Relaxed structures from a DFT study of OH adsorbed on Mo(110) precovered with 5.3 Cl per nm²

They can include metastable forms and reference structures, such as a clean host or a free molecule. Learned potentials proposed many of the starting structures, and made any amorphous part.

A slab (Cl6HMo64O), relaxed in rev-vdW-DF2 with the first 32 atoms held:
72
Lattice="10.9074 0 0 -3.6358 10.2836 0 0 0 22.5" pbc="T T F"
Mo 0 0 6
Mo 2.727 0 6
Mo 5.454 0 6
Mo 8.181 0 6
Mo -0.909 2.571 6
Mo 1.818 2.571 6
Mo 4.545 2.571 6
Mo 7.272 2.571 6
Mo -1.818 5.142 6
Mo 0.909 5.142 6
Mo 3.636 5.142 6
Mo 6.363 5.142 6
Mo -2.727 7.713 6
Mo 0 7.713 6
Mo 2.727 7.713 6
Mo 5.454 7.713 6
Mo 0.909 1.285 8.226
Mo 3.636 1.285 8.226
Mo 6.363 1.285 8.226
Mo 9.089 1.285 8.226
Mo 0 3.856 8.226
Mo 2.727 3.856 8.226
Mo 5.454 3.856 8.226
Mo 8.181 3.856 8.226
Mo -0.909 6.427 8.226
Mo 1.818 6.427 8.226
Mo 4.545 6.427 8.226
Mo 7.272 6.427 8.226
Mo -1.818 8.998 8.226
Mo 0.909 8.998 8.226
Mo 3.636 8.998 8.226
Mo 6.363 8.998 8.226
Mo 7.273 2.588 10.436
Mo 9.084 5.129 10.446
Mo 5.478 7.712 10.45
Mo -0.896 2.563 10.487
Mo 1.828 2.558 10.462
Mo 4.538 2.562 10.454
Mo 0.918 5.128 10.483
Mo 3.641 5.128 10.469
Mo 6.356 5.147 10.464
Mo -2.721 7.72 10.454
Mo 0.004 7.701 10.467
Mo 2.731 7.709 10.482
Mo -3.619 10.276 10.455
Mo -0.89 10.271 10.48
Mo 1.831 10.282 10.467
Mo 4.561 10.281 10.48
Mo 6.411 1.228 12.634
Mo 3.587 1.326 12.617
Mo 8.967 1.344 12.601
Mo -0.09 3.94 12.635
Mo 5.48 3.873 12.584
Mo -0.837 6.396 12.634
Mo 1.818 6.444 12.61
Mo 7.254 6.409 12.589
Mo -1.856 9.012 12.611
Mo 3.62 8.998 12.608
Mo 1.019 1.224 12.691
Mo 2.825 3.788 12.688
Mo 8.264 3.791 12.665
Mo 4.548 6.449 12.652
Mo 1.008 8.944 12.736
Mo 6.452 8.904 12.693
O 10.269 0.444 13.986
Cl 4.904 0.542 14.572
Cl 1.049 2.965 14.598
Cl 6.955 4.722 14.559
Cl 3.025 5.564 14.578
Cl -0.678 8.038 14.569
Cl 4.879 8.289 14.633
H 10.219 0.468 14.961

A slab (Cl6HMo64O), relaxed in rev-vdW-DF2 with the first 32 atoms held:
72
Lattice="10.9074 0 0 -3.6358 10.2836 0 0 0 22.5" pbc="T T F"
Mo 0 0 6
Mo 2.727 0 6
Mo 5.454 0 6
Mo 8.181 0 6
Mo -0.909 2.571 6
Mo 1.818 2.571 6
Mo 4.545 2.571 6
Mo 7.272 2.571 6
Mo -1.818 5.142 6
Mo 0.909 5.142 6
Mo 3.636 5.142 6
Mo 6.363 5.142 6
Mo -2.727 7.713 6
Mo 0 7.713 6
Mo 2.727 7.713 6
Mo 5.454 7.713 6
Mo 0.909 1.285 8.226
Mo 3.636 1.285 8.226
Mo 6.363 1.285 8.226
Mo 9.089 1.285 8.226
Mo 0 3.856 8.226
Mo 2.727 3.856 8.226
Mo 5.454 3.856 8.226
Mo 8.181 3.856 8.226
Mo -0.909 6.427 8.226
Mo 1.818 6.427 8.226
Mo 4.545 6.427 8.226
Mo 7.272 6.427 8.226
Mo -1.818 8.998 8.226
Mo 0.909 8.998 8.226
Mo 3.636 8.998 8.226
Mo 6.363 8.998 8.226
Mo -0.001 0.01 10.442
Mo 4.524 2.565 10.447
Mo 7.283 2.59 10.439
Mo -1.8 5.117 10.411
Mo 8.194 0.003 10.458
Mo -0.9 2.586 10.456
Mo 1.817 2.565 10.469
Mo 0.923 5.123 10.491
Mo 3.636 5.135 10.475
Mo 6.355 5.154 10.485
Mo 0.007 7.698 10.47
Mo 2.722 7.702 10.461
Mo 5.47 7.734 10.47
Mo 8.177 7.717 10.489
Mo -0.903 10.26 10.489
Mo 1.825 10.281 10.463
Mo 7.366 6.355 12.542
Mo 0.971 1.249 12.635
Mo 3.605 1.323 12.625
Mo 6.315 1.283 12.573
Mo 9.003 1.264 12.583
Mo 5.458 3.843 12.612
Mo -0.12 3.947 12.635
Mo -0.864 6.407 12.634
Mo 1.852 6.455 12.616
Mo 3.621 9.023 12.594
Mo -1.925 9.097 12.644
Mo 2.831 3.787 12.713
Mo 8.22 3.777 12.675
Mo 4.516 6.482 12.68
Mo 0.986 8.931 12.735
Mo 6.423 8.964 12.749
O 6.102 7.187 14.027
Cl 4.914 0.518 14.569
Cl 1.049 2.921 14.557
Cl 3.07 5.637 14.618
Cl -0.7 8.064 14.552
Cl 5.055 9.974 14.58
Cl 6.824 4.081 14.723
H 6.158 7.077 14.996

A slab (Cl6HMo64O), relaxed in rev-vdW-DF2 with the first 32 atoms held:
72
Lattice="10.9074 0 0 -3.6358 10.2836 0 0 0 22.5" pbc="T T F"
Mo 0 0 6
Mo 2.727 0 6
Mo 5.454 0 6
Mo 8.181 0 6
Mo -0.909 2.571 6
Mo 1.818 2.571 6
Mo 4.545 2.571 6
Mo 7.272 2.571 6
Mo -1.818 5.142 6
Mo 0.909 5.142 6
Mo 3.636 5.142 6
Mo 6.363 5.142 6
Mo -2.727 7.713 6
Mo 0 7.713 6
Mo 2.727 7.713 6
Mo 5.454 7.713 6
Mo 0.909 1.285 8.226
Mo 3.636 1.285 8.226
Mo 6.363 1.285 8.226
Mo 9.089 1.285 8.226
Mo 0 3.856 8.226
Mo 2.727 3.856 8.226
Mo 5.454 3.856 8.226
Mo 8.181 3.856 8.226
Mo -0.909 6.427 8.226
Mo 1.818 6.427 8.226
Mo 4.545 6.427 8.226
Mo 7.272 6.427 8.226
Mo -1.818 8.998 8.226
Mo 0.909 8.998 8.226
Mo 3.636 8.998 8.226
Mo 6.363 8.998 8.226
Mo 8.17 0.014 10.47
Mo -0.907 2.571 10.451
Mo 1.807 2.561 10.459
Mo 4.532 2.584 10.476
Mo 7.27 2.602 10.454
Mo 0.912 5.11 10.457
Mo 3.647 5.128 10.473
Mo 6.37 5.147 10.463
Mo 9.087 5.141 10.451
Mo -2.719 7.719 10.462
Mo 0.009 7.694 10.465
Mo 2.709 7.713 10.457
Mo 5.448 7.735 10.472
Mo -0.898 10.261 10.48
Mo 1.831 10.282 10.458
Mo 7.264 10.277 10.46
Mo 0.976 1.273 12.624
Mo 3.589 1.277 12.579
Mo 6.311 1.287 12.596
Mo 8.989 1.301 12.615
Mo 8.267 3.783 12.626
Mo -0.089 3.932 12.631
Mo -0.807 6.416 12.613
Mo 1.869 6.44 12.604
Mo 4.588 6.444 12.567
Mo 7.2 6.445 12.627
Mo -1.917 9.059 12.648
Mo 2.743 3.832 12.733
Mo 6.464 8.939 12.651
Mo 0.945 9.017 12.704
Mo 3.619 8.978 12.68
Mo 5.423 3.872 12.751
O 4.095 3.814 14.375
Cl -0.676 8.048 14.546
Cl 5.215 9.938 14.547
Cl 4.904 0.55 14.576
Cl 1.059 2.952 14.569
Cl 7.117 4.759 14.57
Cl 3.291 7.078 14.625
H 4.044 4.567 14.996

A slab (Cl6HMo64O), relaxed in rev-vdW-DF2 with the first 32 atoms held:
72
Lattice="10.9074 0 0 -3.6358 10.2836 0 0 0 22.5" pbc="T T F"
Mo 0 0 6
Mo 2.727 0 6
Mo 5.454 0 6
Mo 8.181 0 6
Mo -0.909 2.571 6
Mo 1.818 2.571 6
Mo 4.545 2.571 6
Mo 7.272 2.571 6
Mo -1.818 5.142 6
Mo 0.909 5.142 6
Mo 3.636 5.142 6
Mo 6.363 5.142 6
Mo -2.727 7.713 6
Mo 0 7.713 6
Mo 2.727 7.713 6
Mo 5.454 7.713 6
Mo 0.909 1.285 8.226
Mo 3.636 1.285 8.226
Mo 6.363 1.285 8.226
Mo 9.089 1.285 8.226
Mo 0 3.856 8.226
Mo 2.727 3.856 8.226
Mo 5.454 3.856 8.226
Mo 8.181 3.856 8.226
Mo -0.909 6.427 8.226
Mo 1.818 6.427 8.226
Mo 4.545 6.427 8.226
Mo 7.272 6.427 8.226
Mo -1.818 8.998 8.226
Mo 0.909 8.998 8.226
Mo 3.636 8.998 8.226
Mo 6.363 8.998 8.226
Mo -0.904 2.583 10.439
Mo 4.54 2.565 10.437
Mo 7.286 2.591 10.441
Mo -2.722 7.702 10.443
Mo 2.72 7.695 10.432
Mo 5.47 7.726 10.434
Mo 2.722 0.007 10.513
Mo 5.447 0.002 10.462
Mo 8.178 0.007 10.451
Mo 1.834 2.547 10.525
Mo 0.918 5.131 10.479
Mo 3.646 5.131 10.479
Mo 6.358 5.148 10.469
Mo 9.078 5.142 10.458
Mo -0.022 7.708 10.472
Mo -3.623 10.273 10.474
Mo 6.301 1.305 12.572
Mo 9.045 1.281 12.613
Mo 5.464 3.831 12.627
Mo 8.268 3.761 12.647
Mo -0.101 3.937 12.621
Mo 4.512 6.429 12.605
Mo 7.176 6.426 12.609
Mo 1.758 6.497 12.637
Mo 6.447 8.913 12.627
Mo 1.084 8.956 12.598
Mo 3.708 9.014 12.591
Mo 0.846 1.311 12.658
Mo 2.859 3.775 12.719
Mo -0.827 6.408 12.661
Mo -1.905 8.966 12.73
Mo 3.67 1.301 12.767
O 2.147 0.358 14.029
Cl 6.964 4.683 14.548
Cl 5.167 9.844 14.55
Cl 5.075 0.339 14.613
Cl 1.052 3.071 14.597
Cl 3.096 5.733 14.576
Cl -1.506 7.52 14.761
H 2.117 0.361 15.005

A slab (Cl6HMo64O), relaxed in rev-vdW-DF2 with the first 32 atoms held:
72
Lattice="10.9074 0 0 -3.6358 10.2836 0 0 0 22.5" pbc="T T F"
Mo 0 0 6
Mo 2.727 0 6
Mo 5.454 0 6
Mo 8.181 0 6
Mo -0.909 2.571 6
Mo 1.818 2.571 6
Mo 4.545 2.571 6
Mo 7.272 2.571 6
Mo -1.818 5.142 6
Mo 0.909 5.142 6
Mo 3.636 5.142 6
Mo 6.363 5.142 6
Mo -2.727 7.713 6
Mo 0 7.713 6
Mo 2.727 7.713 6
Mo 5.454 7.713 6
Mo 0.909 1.285 8.226
Mo 3.636 1.285 8.226
Mo 6.363 1.285 8.226
Mo 9.089 1.285 8.226
Mo 0 3.856 8.226
Mo 2.727 3.856 8.226
Mo 5.454 3.856 8.226
Mo 8.181 3.856 8.226
Mo -0.909 6.427 8.226
Mo 1.818 6.427 8.226
Mo 4.545 6.427 8.226
Mo 7.272 6.427 8.226
Mo -1.818 8.998 8.226
Mo 0.909 8.998 8.226
Mo 3.636 8.998 8.226
Mo 6.363 8.998 8.226
Mo 2.712 0.011 10.445
Mo 9.99 2.577 10.401
Mo 5.451 0 10.48
Mo 8.194 0.006 10.45
Mo 1.825 2.564 10.483
Mo 4.546 2.574 10.459
Mo 7.265 2.584 10.484
Mo 0.909 5.127 10.45
Mo 3.626 5.149 10.471
Mo 6.352 5.149 10.462
Mo 9.075 5.144 10.484
Mo -0.001 7.715 10.48
Mo 2.706 7.727 10.455
Mo 5.444 7.72 10.471
Mo 8.178 7.71 10.459
Mo -3.627 10.28 10.483
Mo 0.821 1.348 12.541
Mo 6.381 1.252 12.567
Mo 8.314 3.763 12.601
Mo 2.797 3.868 12.591
Mo -0.871 6.421 12.567
Mo 4.532 6.437 12.553
Mo 6.375 8.929 12.591
Mo 0.864 9.03 12.567
Mo 3.634 1.285 12.714
Mo 9.033 1.29 12.66
Mo -0.024 3.909 12.661
Mo 5.371 3.894 12.713
Mo 1.789 6.428 12.735
Mo 7.209 6.493 12.713
Mo -1.819 8.999 12.714
Mo 3.626 9.027 12.735
O 7.022 4.676 14.009
Cl 1.978 0.529 14.563
Cl 5.249 2.083 14.617
Cl 1.514 4.585 14.605
Cl -2.033 7.209 14.617
Cl 2.034 8.203 14.589
Cl 5.272 9.902 14.604
H 7.085 4.633 14.982
